Relaxed structures: Pm-3m TbZn(110) on Fm-3m K2PtCl6(110)

4 cells of TbZn(110) on 1 of K2PtCl6(110), with [001] along [1-10]; the film is strained by −3.7% and −3.7% in the plane and +2.7% along its normal. The learned potential PET-MAD placed the film on the substrate, for up to three pairs of terminations. DFT then relaxed up to 6 Å on each side of the interface, with the rest of the substrate held and the rest of the film rigid, and the same atoms of each slab alone.

The interface (36 Cl, 12 K, 6 Pt, 20 Tb and 20 Zn atoms), relaxed in r2SCAN+rVV10:
94
Lattice="6.8319 0 0 0 9.6618 0 0 0 48" pbc="T T F"
Cl 1.736 4.824 7.323
Cl 5.087 4.83 7.313
Cl 3.419 2.498 8.946
Pt 3.416 4.833 8.927
Cl 3.412 7.169 8.936
K 6.831 2.625 9.093
K 0 7.041 9.095
Cl 1.632 0.001 10.648
Cl 1.792 4.832 10.615
Cl 5.046 4.836 10.608
Cl 5.198 9.658 10.652
Pt 0 0.001 12.319
Cl 6.831 2.329 12.344
K 3.414 2.425 12.347
K 3.415 7.236 12.347
Cl 0.002 7.335 12.346
Cl 1.645 0 13.972
Cl 5.187 0 13.972
Cl 1.771 4.831 14.097
Cl 5.061 4.831 14.097
K 0 2.415 15.743
Cl 3.416 2.504 15.743
Pt 3.416 4.831 15.743
K 0 7.246 15.743
Cl 3.416 7.158 15.743
Cl 1.771 4.831 17.388
Cl 5.061 4.831 17.388
Cl 1.645 0 17.513
Cl 5.187 0 17.513
Pt 0 0 19.159
Cl 0 2.327 19.159
K 3.416 2.415 19.159
K 3.416 7.246 19.159
Cl 0 7.335 19.159
Cl 1.645 0 20.804
Cl 5.187 0 20.804
Cl 1.771 4.831 20.929
Cl 5.061 4.831 20.929
K 0.001 2.439 22.34
K 6.83 7.244 22.41
Cl 3.416 2.391 22.456
Pt 3.415 4.798 22.585
Cl 3.413 7.208 22.614
Cl 1.725 4.748 24.259
Cl 5.099 4.752 24.26
Cl 1.611 9.47 24.932
Cl 5.213 9.469 24.954
K 3.417 2.364 25.422
K 3.404 7.051 25.661
Pt 0.006 0.529 26.442
Cl 1.685 1.491 27.877
Cl 5.175 1.51 27.884
Cl 1.751 5.536 27.962
Cl 5.125 5.622 27.959
Tb 3.433 0.619 29.901
Tb 0.018 1.054 29.957
Tb 0.017 5.513 29.985
Tb 3.433 5.88 30.023
Zn 1.46 8.14 30.615
Zn 5.408 8.145 30.617
Zn 2.023 3.217 30.655
Zn 4.848 3.223 30.654
Zn 1.988 1.085 32.511
Zn 4.882 1.087 32.507
Zn 1.472 5.948 32.591
Zn 5.397 5.948 32.592
Tb 0.019 3.326 32.844
Tb 3.435 8.168 32.885
Tb 3.435 3.686 32.997
Tb 0.018 8.531 32.998
Tb 0.019 1.096 35.47
Tb 3.435 1.096 35.47
Zn 1.727 3.511 35.47
Zn 5.143 3.511 35.47
Tb 0.019 5.927 35.47
Tb 3.435 5.927 35.47
Zn 1.727 8.342 35.47
Zn 5.143 8.342 35.47
Tb 0.018 3.509 37.991
Tb 3.434 3.509 37.991
Tb 0.018 8.34 37.991
Tb 3.434 8.34 37.991
Zn 1.73 1.095 38.168
Zn 5.146 1.095 38.168
Zn 1.73 5.925 38.168
Zn 5.146 5.925 38.168
Zn 1.725 3.506 40.45
Zn 5.141 3.506 40.45
Zn 1.725 8.337 40.45
Zn 5.141 8.337 40.45
Tb 0.019 1.092 40.682
Tb 3.435 1.092 40.682
Tb 0.019 5.923 40.682
Tb 3.435 5.923 40.682

The strained slab of Pm-3m TbZn(110) alone (20 Tb and 20 Zn atoms), relaxed in r2SCAN+rVV10:
40
Lattice="6.8319 0 0 0 9.6618 0 0 0 24" pbc="T T F"
Tb 0.019 0.871 6.802
Tb 3.433 1.306 6.807
Tb 3.433 5.702 6.797
Tb 0.017 6.139 6.805
Zn 1.406 3.506 6.965
Zn 5.461 3.501 6.963
Zn 2.047 8.331 6.963
Zn 4.822 8.336 6.963
Zn 1.722 1.098 9.314
Zn 5.152 1.097 9.309
Zn 1.733 5.927 9.311
Zn 5.136 5.929 9.309
Tb 3.436 3.508 9.448
Tb 0.02 8.338 9.449
Tb 0.019 3.518 9.496
Tb 3.436 8.347 9.494
Tb 0.019 1.099 11.99
Tb 3.435 1.099 11.99
Zn 1.727 3.514 11.99
Zn 5.143 3.514 11.99
Tb 0.019 5.93 11.99
Tb 3.435 5.93 11.99
Zn 1.727 8.345 11.99
Zn 5.143 8.345 11.99
Tb 0.018 3.512 14.511
Tb 3.434 3.512 14.511
Tb 0.018 8.342 14.511
Tb 3.434 8.342 14.511
Zn 1.73 1.097 14.688
Zn 5.145 1.097 14.688
Zn 1.73 5.928 14.688
Zn 5.145 5.928 14.688
Zn 1.725 3.509 16.971
Zn 5.141 3.509 16.971
Zn 1.725 8.34 16.971
Zn 5.141 8.34 16.971
Tb 0.018 1.095 17.203
Tb 3.435 1.095 17.203
Tb 0.018 5.926 17.203
Tb 3.435 5.926 17.203
